Relaxed surfaces of CdSe (P6222)

Miller indices refer to the conventional cell with roughly a = 4.2 Å, c = 9.6 Å. A slab's termination, or an adsorbate's site, needn't be the most stable one. Unless it was free, the lattice is the bulk crystal's, which may come from another functional.

A (10-12) slab (15 Cd and 15 Se atoms), relaxed in r2SCAN+rVV10:
30
Lattice="4.2011 0 0 0 12.2761 0 0 0 27.0777" pbc="T T F"
Se 0.752 5.542 6.962
Se 1.864 9.315 7.663
Cd 2.867 6.786 7.946
Se 1.233 0.747 7.992
Cd 3.693 11.095 8.047
Cd 0.585 3.279 8.118
Se 2.958 3.37 10.166
Cd 1.339 9.155 10.287
Cd 1.962 0.87 10.539
Se 3.884 7.123 10.604
Se 3.269 10.839 11.039
Cd 0.866 4.806 11.121
Se 1.056 1.223 13.03
Cd 3.176 7.334 13.19
Se 1.969 4.977 13.539
Cd 4.187 11.115 13.539
Cd 3.176 2.62 13.888
Se 1.056 8.731 14.048
Cd 0.866 5.148 15.957
Se 3.269 11.391 16.039
Se 3.884 2.831 16.474
Cd 1.962 9.084 16.539
Cd 1.339 0.799 16.791
Se 2.958 6.584 16.911
Cd 0.585 6.675 18.96
Cd 3.693 11.135 19.03
Cd 2.867 3.169 19.132
Se 1.233 9.207 19.086
Se 1.864 0.639 19.415
Se 0.752 4.412 20.116

A (10-13) slab (30 Cd and 30 Se atoms), relaxed in r2SCAN+rVV10 with the first 18 atoms held:
60
Lattice="8.4022 0 0 2.1006 14.7271 0 0 0 26.5928" pbc="T T F"
Se 3.151 1.487 12.075
Se 7.352 1.487 12.075
Se 5.251 11.305 12.075
Se 9.453 11.305 12.075
Cd 4.201 13.759 12.075
Cd 8.402 13.759 12.075
Cd 1.05 2.593 13.296
Cd 5.251 2.593 13.296
Se 4.201 5.048 13.296
Se 8.402 5.048 13.296
Cd 5.251 7.502 13.296
Cd 9.453 7.502 13.296
Se 3.151 8.608 14.518
Se 7.352 8.608 14.518
Cd 2.101 11.063 14.518
Cd 6.302 11.063 14.518
Se 3.151 13.517 14.518
Se 7.352 13.517 14.518
Se 7.327 6.944 6.932
Se 7.123 1.901 7.34
Cd 7.154 4.457 7.634
Cd 5.541 8.296 8.278
Se 3.861 10.254 8.275
Se 8.023 10.473 8.536
Cd 8.753 7.823 8.915
Cd 5.62 11.987 9.096
Cd 9.567 12.464 9.205
Cd 5.366 1.783 9.341
Cd 0.281 1.607 9.478
Se 0.926 4.173 9.54
Se 3.315 13.856 9.539
Se 5.055 4.335 9.552
Se 7.298 13.934 9.667
Se 2.096 7.634 10.817
Se 6.268 7.606 10.803
Cd 3.221 10.023 10.865
Cd 2.927 5.011 10.978
Cd 7.197 4.977 10.961
Cd 7.432 9.923 11.171
Cd 3.221 0.183 15.419
Cd 2.953 5.103 15.618
Cd 7.1 5.077 15.604
Cd 7.443 0.079 15.735
Se 6.291 2.449 15.777
Se 2.026 2.493 15.807
Se 9.218 5.846 16.991
Se 5.308 10.834 16.995
Se 9.583 11.025 17.017
Se 5.084 5.828 17.077
Cd 4.387 8.363 17.117
Cd 9.5 8.417 17.232
Cd 7.484 12.48 17.361
Cd 3.539 12.71 17.495
Cd 4.518 2.335 17.666
Se 5.899 14.397 18.055
Cd 1.341 1.733 18.338
Se 10.192 14.487 18.309
Cd 2.807 5.627 18.965
Se 2.84 8.176 19.262
Se 3.075 3.154 19.67

A (20-23) slab (42 Cd and 42 Se atoms), relaxed in r2SCAN+rVV10 with the first 30 atoms held:
84
Lattice="8.4022 0 0 2.1006 22.5865 0 0 0 25.5284" pbc="T T F"
Cd 2.101 2.254 11.172
Cd 6.302 2.254 11.172
Cd 1.05 6.019 11.172
Cd 5.251 6.019 11.172
Cd 3.151 21.076 11.172
Cd 7.352 21.076 11.172
Se 5.251 14.99 11.968
Se 9.453 14.99 11.968
Se 2.101 18.755 11.968
Se 6.302 18.755 11.968
Se 5.251 22.519 11.968
Se 9.453 22.519 11.968
Cd 3.151 8.904 12.764
Cd 7.352 8.904 12.764
Cd 4.201 12.668 12.764
Cd 8.402 12.668 12.764
Cd 3.151 16.433 12.764
Cd 7.352 16.433 12.764
Se 1.05 2.818 13.561
Se 5.251 2.818 13.561
Se 2.101 6.582 13.561
Se 6.302 6.582 13.561
Se 1.05 10.347 13.561
Se 5.251 10.347 13.561
Cd 4.201 0.496 14.357
Cd 8.402 0.496 14.357
Cd 3.151 4.261 14.357
Cd 7.352 4.261 14.357
Cd 5.251 19.318 14.357
Cd 9.453 19.318 14.357
Se 1.023 6.333 6.929
Se 5.299 6.286 6.908
Se 7.17 10.292 7.417
Cd 7.311 7.704 7.911
Cd 3.139 7.028 8.235
Cd 0.793 4.192 8.265
Cd 5.222 4.174 8.277
Se 7.233 16.854 8.534
Se 1.305 1.669 8.647
Se 3.029 16.766 8.621
Se 5.508 1.633 8.655
Se 4.012 20.538 8.726
Se 8.23 20.553 8.727
Cd 5.716 22.44 8.719
Cd 9.913 22.478 8.73
Cd 5.315 10.595 9.254
Cd 9.016 10.765 9.367
Cd 5.11 18.103 9.553
Cd 9.323 18.11 9.555
Cd 2.953 14.555 9.863
Cd 7.156 14.745 9.893
Se 3.047 11.956 10.097
Se 7.346 4.524 10.315
Se 3.158 4.551 10.261
Se 4.158 8.341 10.296
Se 8.384 8.285 10.378
Se 7.125 12.252 10.556
Se 2.927 13.079 14.976
Se 8.36 16.997 15.232
Se 4.186 17.05 15.151
Se 3.146 20.809 15.209
Se 7.356 20.789 15.273
Se 7.249 13.386 15.429
Cd 2.963 10.583 15.632
Cd 7.158 10.79 15.666
Cd 0.904 7.224 15.979
Cd 5.125 7.239 15.965
Cd 4.814 14.574 16.163
Cd 9.518 14.741 16.273
Cd 5.666 2.807 16.797
Cd 1.557 2.949 16.822
Se 4.022 4.763 16.81
Se 8.206 4.815 16.798
Se 3.372 1.069 16.877
Se 7.636 1.13 16.875
Se 7.233 8.58 16.906
Se 3.033 8.472 16.994
Cd 7.346 18.311 17.295
Cd 4.987 21.126 17.262
Cd 9.431 21.179 17.252
Cd 3.112 17.632 17.618
Se 2.966 15.044 18.113
Se 5.23 18.993 18.606
Se 9.507 19.061 18.615
